Relaxed point defects in Pd3Te4 (C2/m)

Each is one defect in a periodic cell, named by the atoms that it adds and removes. Nearby atoms may have rearranged, and its site needn't be the most stable one. Unless it was free, the lattice is the bulk crystal's, which may come from another functional.

One interstitial P atom (PPd30Te40), relaxed in r2SCAN with the lattice free:
71
Lattice="-2.9708 10.4179 -6.0159 0.0002 20.8358 0 19.2916 -20.836 12.0924" pbc="T T T"
Pd -0.594 10.43 -4.409
Pd -0.564 14.601 -4.412
Pd -0.564 22.872 -4.412
Pd -0.594 27.043 -4.409
P -0.583 18.736 -4.222
Te 0.031 8.319 -2.848
Te 0.092 12.503 -2.803
Te 0.092 24.969 -2.803
Te 0.07 16.583 -2.669
Te 0.07 20.89 -2.669
Te 1.864 2.079 -0.15
Te 1.785 6.227 -0.224
Te 1.785 10.41 -0.224
Te 1.864 14.558 -0.15
Te 1.814 18.736 -0.167
Te 4.747 -0.014 0.136
Te 4.758 4.177 0.15
Te 4.941 8.319 0.149
Te 4.758 12.46 0.15
Te 4.747 16.651 0.136
Pd 9.076 -2.099 1.676
Pd 9.074 2.073 1.671
Pd 9.159 6.256 1.658
Pd 9.16 10.381 1.658
Pd 9.074 14.564 1.671
Te 6.634 6.219 2.72
Te 6.634 10.418 2.72
Te 6.565 -2.099 2.798
Te 6.51 2.053 2.769
Te 6.51 14.584 2.769
Pd 4.767 8.319 2.95
Te 9.766 -4.195 3.237
Te 9.766 -0.003 3.237
Te 9.717 4.156 3.275
Te 9.875 8.318 3.278
Te 9.717 12.481 3.275
Pd 7.286 8.319 4.348
Pd 7.189 -4.186 4.403
Pd 7.189 -0.013 4.403
Pd 7.17 4.13 4.387
Pd 7.17 12.507 4.387
Te 11.522 -6.268 5.885
Te 11.585 -2.099 5.87
Te 11.522 2.069 5.885
Te 11.481 6.227 5.889
Te 11.481 10.41 5.889
Pd 9.615 -8.353 6.021
Pd 9.722 -4.198 5.952
Pd 9.722 -0.001 5.952
Pd 9.615 4.154 6.021
Pd 9.627 8.318 6.031
Pd 16.222 -10.405 6.143
Pd 16.222 6.206 6.143
Te 14.38 -8.348 6.191
Te 14.42 -4.2 6.161
Te 14.42 0.001 6.161
Te 14.38 4.149 6.191
Te 14.358 8.318 6.22
Te 16.1 -14.623 8.829
Te 16.1 -10.412 8.829
Te 16.178 -6.259 8.793
Te 16.141 -2.099 8.76
Te 16.178 2.06 8.793
Pd 16.807 -16.691 10.399
Pd 16.811 -12.517 10.378
Pd 16.807 -8.344 10.399
Pd 16.77 -4.18 10.435
Pd 16.77 -0.019 10.435
Pd 19.247 -16.704 12.045
Pd 19.203 -12.517 12.008
Pd 19.247 -8.331 12.045
